Relaxed surfaces of CaY2S4 (Fd-3m)

Miller indices refer to the conventional cell with roughly a = 11.4 Å. A slab's termination, or an adsorbate's site, needn't be the most stable one. Unless it was free, the lattice is the bulk crystal's, which may come from another functional.

A (100) slab (8 Ca, 32 S and 16 Y atoms), relaxed in r2SCAN with the first 26 atoms held:
56
Lattice="8.1205 0 0 0 16.241 0 0 0 26.7841" pbc="T T F"
S 4.06 0.179 11.83
S 4.06 3.881 11.83
S 4.06 8.3 11.83
S 4.06 12.001 11.83
Y 2.03 2.03 11.957
Y 6.09 2.03 11.957
Y 2.03 10.151 11.957
Y 6.09 10.151 11.957
S 0 0.179 12.083
S 0 3.881 12.083
S 0 8.3 12.083
S 0 12.001 12.083
Ca 4.06 6.09 13.392
Ca 4.06 14.211 13.392
S 1.851 2.03 14.701
S 6.27 2.03 14.701
S 1.851 10.151 14.701
S 6.27 10.151 14.701
Y 0 0 14.828
Y 0 4.06 14.828
Y 0 8.121 14.828
Y 0 12.181 14.828
S 1.851 6.09 14.954
S 6.27 6.09 14.954
S 1.851 14.211 14.954
S 6.27 14.211 14.954
S 2.313 6.09 8.927
S 5.809 6.09 8.931
S 2.112 14.216 8.896
S 6.007 14.216 8.899
S 2.187 1.882 9.202
S 5.929 1.881 9.194
Y 4.061 4.117 9.218
Y 4.061 8.077 9.222
S 2.191 10.301 9.183
S 5.928 10.302 9.181
Ca 8.12 12.232 9.328
Y 4.059 12.268 9.256
Y 4.059 16.148 9.253
Ca 8.119 16.183 9.32
Ca 0.002 6.104 10.357
Ca 4.262 2.026 16.29
Ca 4.076 10.152 16.488
Y 5.96 6.036 17.548
Y 5.96 14.262 17.545
S 8.034 4.139 17.596
Y 1.954 6.124 17.57
S 7.977 7.773 17.574
S 7.978 12.524 17.57
Y 1.955 14.175 17.568
S 8.034 16.161 17.592
S 3.73 4.083 17.938
S 4.001 7.772 17.855
S 4.002 12.527 17.858
S 3.729 16.216 17.942
Ca 1.575 2.029 18.046

A (311) slab (12 Ca, 48 S and 24 Y atoms), relaxed in r2SCAN with the first 30 atoms held:
84
Lattice="14.0651 0 0 4.6884 15.5496 0 0 0 25.6878" pbc="T T F"
Y 15.237 6.008 11.113
Y 17.581 13.783 11.113
S 2.448 3.69 11.864
S 3.516 7.234 11.864
S 10.756 7.359 11.94
S 4.792 11.465 11.864
S 5.86 15.009 11.864
S 13.1 15.134 11.94
S 9.48 3.503 12.169
S 11.824 11.278 12.169
Ca 5.86 0.353 12.411
Ca 8.205 8.128 12.411
Y 10.549 1.06 12.844
Y 4.688 4.948 12.844
Y 11.721 4.948 12.844
Y 12.893 8.835 12.844
Y 7.033 12.722 12.844
Y 14.065 12.722 12.844
Ca 1.172 1.767 13.277
Ca 3.516 9.542 13.277
S 13.962 6.392 13.518
S 16.306 14.167 13.518
S 12.686 2.536 13.748
S 15.03 10.311 13.748
S 5.86 2.661 13.824
S 6.929 6.205 13.824
S 8.205 10.436 13.824
S 9.273 13.98 13.824
Y 8.205 3.887 14.575
Y 10.549 11.662 14.575
Y 8.614 7.998 8.006
S 9.581 1.681 8.296
S 12.942 12.707 8.294
S 9.642 5.772 8.386
S 10.704 9.296 8.366
S 3.608 9.531 8.546
S 1.195 1.746 8.618
S 2.406 5.604 8.721
S 4.806 13.43 8.689
Ca 12.432 2.36 8.831
Ca 14.903 10.609 8.812
Y 4.407 7.124 9.434
Y 5.614 11.074 9.444
Y 14.138 14.825 9.44
Y 3.323 3.123 9.476
Y 6.908 14.981 9.486
Y 11.758 7.06 9.555
Ca 10.787 11.803 9.64
Ca 8.32 3.628 9.674
S 6.894 8.519 9.834
S 4.529 0.762 9.998
S 5.656 4.696 10.167
S 8.01 12.39 10.189
S 12.882 4.754 10.292
S 13.973 8.389 10.321
S 11.746 0.474 10.515
S 15.388 12.502 10.551
S 10.398 5.168 15.137
S 9.352 1.646 15.173
S 11.813 9.281 15.367
S 12.904 12.916 15.396
S 3.711 5.28 15.499
S 6.065 12.974 15.521
S 2.504 1.358 15.69
S 4.827 9.151 15.854
Ca 14.999 5.867 16.048
Ca 17.466 14.042 16.013
Y 14.028 10.61 16.133
Y 4.813 2.689 16.202
Y 11.648 2.845 16.248
Y 6.107 6.596 16.244
Y 8.398 14.547 16.212
Y 7.314 10.546 16.254
Ca 10.883 7.061 16.876
Ca 13.354 15.31 16.857
S 6.915 4.24 16.999
S 9.315 12.066 16.967
S 5.838 0.374 17.07
S 8.113 8.139 17.142
S 15.082 8.374 17.322
S 16.144 11.898 17.302
S 11.517 0.44 17.392
S 12.844 4.963 17.394
Y 3.107 9.672 17.681

A (100) slab (4 Ca, 16 S and 8 Y atoms), relaxed in r2SCAN with the first 14 atoms held:
28
Lattice="8.1205 0 0 0 8.1205 0 0 0 25.4754" pbc="T T F"
S 2.03 2.209 10.521
S 2.03 5.911 10.521
Y 0 4.06 10.648
Y 4.06 4.06 10.648
S 6.09 2.209 10.775
S 6.09 5.911 10.775
Ca 2.03 0 12.083
S 4.24 4.06 13.392
S 7.941 4.06 13.392
Y 6.09 2.03 13.519
Y 6.09 6.09 13.519
S 4.24 0 13.646
S 7.941 0 13.646
Ca 2.03 4.06 14.954
S 0.285 0 7.579
S 3.777 0 7.639
Y 2.028 2.008 7.88
Y 2.028 6.112 7.88
S 0.192 4.06 8.039
S 3.845 4.06 8.014
Ca 6.106 0 8.879
Y 3.776 0 16.183
Y 7.974 0 16.23
S 5.896 1.815 16.407
S 5.896 6.306 16.407
S 1.705 1.902 16.628
Ca 7.392 4.06 16.595
S 1.705 6.218 16.628

A (310) slab (12 Ca, 48 S and 24 Y atoms), relaxed in r2SCAN with the first 32 atoms held:
84
Lattice="11.4841 0 0 0 18.158 0 0 0 25.5274" pbc="T T F"
S 2.998 7.103 10.614
S 2.744 16.182 10.614
S 11.357 0.828 11.282
S 5.869 9.907 11.282
Y 8.613 0.908 11.442
Ca 10.049 5.447 11.442
Y 8.613 9.987 11.442
Ca 7.178 14.526 11.442
S 5.869 0.988 11.602
S 11.357 10.067 11.602
Y 5.742 3.632 12.35
S 2.998 3.792 12.27
Y 0 12.711 12.35
S 2.744 12.871 12.27
S 8.486 3.471 12.43
S 8.74 12.55 12.43
S 5.615 6.275 13.097
S 0.127 15.354 13.097
Ca 1.436 1.816 13.258
Y 2.871 6.355 13.258
Ca 4.307 10.895 13.258
Y 2.871 15.434 13.258
S 0.127 6.435 13.418
S 5.615 15.515 13.418
S 8.486 0.16 14.085
S 8.74 9.239 14.085
Y 5.742 0 14.166
S 2.744 8.919 14.246
Y 0 9.079 14.166
S 2.998 17.998 14.246
S 5.869 2.644 14.913
S 11.357 11.723 14.913
S 11.074 8.922 7.505
S 6.152 18.001 7.505
S 5.902 8.405 7.928
S 11.324 17.484 7.928
Y 8.554 8.548 8.023
Y 8.672 17.627 8.023
Ca 6.158 2.356 8.479
Ca 11.069 11.435 8.479
S 2.996 2.039 8.672
S 2.746 11.118 8.672
S 8.879 1.927 8.832
S 8.347 11.006 8.832
Y 0.228 1.825 8.909
Y 5.514 10.904 8.909
S 0.219 4.457 9.411
S 5.524 13.536 9.411
Ca 1.394 8.864 9.518
Ca 4.348 17.943 9.518
S 5.589 4.658 9.717
S 0.153 13.737 9.717
Y 2.828 4.474 9.777
Y 2.914 13.553 9.777
S 8.51 7.448 10.378
S 8.716 16.527 10.378
Y 5.728 7.257 10.483
Y 0.014 16.337 10.483
Ca 7.269 7.214 15.2
Ca 9.958 16.293 15.2
Y 8.647 2.686 15.324
S 11.452 2.827 15.254
Y 8.58 11.765 15.324
S 5.774 11.906 15.254
S 2.664 5.536 15.928
Y 11.364 5.564 15.862
S 3.078 14.615 15.928
Y 5.863 14.643 15.862
S 8.799 5.236 16.06
S 8.427 14.315 16.06
Ca 4.039 3.351 16.747
S 0.115 8.077 16.68
Ca 1.703 12.43 16.747
S 5.627 17.156 16.68
Y 2.771 8.202 16.79
Y 2.971 17.281 16.79
S 5.4 7.85 17.016
S 0.342 16.929 17.016
Y 11.461 1.285 17.439
Y 5.765 10.364 17.439
S 8.981 1.667 17.671
S 8.246 10.746 17.671
S 2.607 1.504 17.992
S 3.135 10.583 17.992

A (211) slab (10 Ca, 40 S and 20 Y atoms), relaxed in r2SCAN with the first 22 atoms held:
70
Lattice="8.1205 0 0 0 19.8911 0 0 0 27.021" pbc="T T F"
S 2.03 18.16 12.131
Ca 6.09 0.829 12.338
Y 2.03 3.315 12.338
Ca 6.09 5.802 12.338
S 6.09 8.508 12.338
Y 6.09 13.261 12.338
S 6.09 18.014 12.338
S 2.03 8.361 12.545
S 4.24 14.992 13.407
S 7.941 14.992 13.407
Y 0 9.946 13.51
Y 4.06 9.946 13.51
S 0.179 4.9 13.614
S 3.881 4.9 13.614
S 6.09 11.53 14.476
S 2.03 1.877 14.683
Y 2.03 6.63 14.683
S 2.03 11.384 14.683
Ca 2.03 14.09 14.683
Y 6.09 16.576 14.683
Ca 2.03 19.062 14.683
S 6.09 1.731 14.89
S 6.09 2.27 7.502
S 2.03 1.815 7.84
Ca 6.09 19.454 7.85
Y 6.09 6.94 8.028
S 4.255 8.5 8.64
S 7.926 8.5 8.64
Y 0.051 3.118 8.945
Y 4.009 3.118 8.945
S 0.031 18.364 8.973
S 4.03 18.364 8.973
S 6.09 4.99 9.671
S 2.03 4.818 9.898
Y 2.03 19.745 9.904
Ca 2.03 7.579 9.983
S 2.03 15.226 9.959
Y 6.09 9.922 10.147
S 6.09 14.905 10.247
Y 4.089 16.581 10.971
Y 8.092 16.581 10.971
S 0.186 1.757 11.131
S 3.874 1.757 11.131
S 4.238 11.482 11.22
S 7.943 11.482 11.22
Ca 2.03 13.01 11.197
S 0.154 8.277 15.639
S 3.906 8.277 15.639
Y 0.03 3.414 15.816
Y 4.03 3.414 15.816
S 4.163 18.365 16.101
S 8.018 18.365 16.101
S 2.03 4.867 16.803
Y 2.03 10.003 16.955
S 6.09 4.848 17.069
Ca 6.09 9.143 17.109
S 6.09 15.232 17.083
Y 6.09 0.019 17.161
Ca 6.09 12.489 17.159
S 2.03 15.159 17.178
Ca 2.03 0.173 18.03
S 4.194 10.865 18.106
S 7.987 10.865 18.106
S 4.21 1.833 18.231
S 7.971 1.833 18.231
Y 0.061 16.682 18.158
Y 3.999 16.682 18.158
Y 6.09 3.327 19
S 6.09 18.154 19.16
S 2.03 17.91 19.494
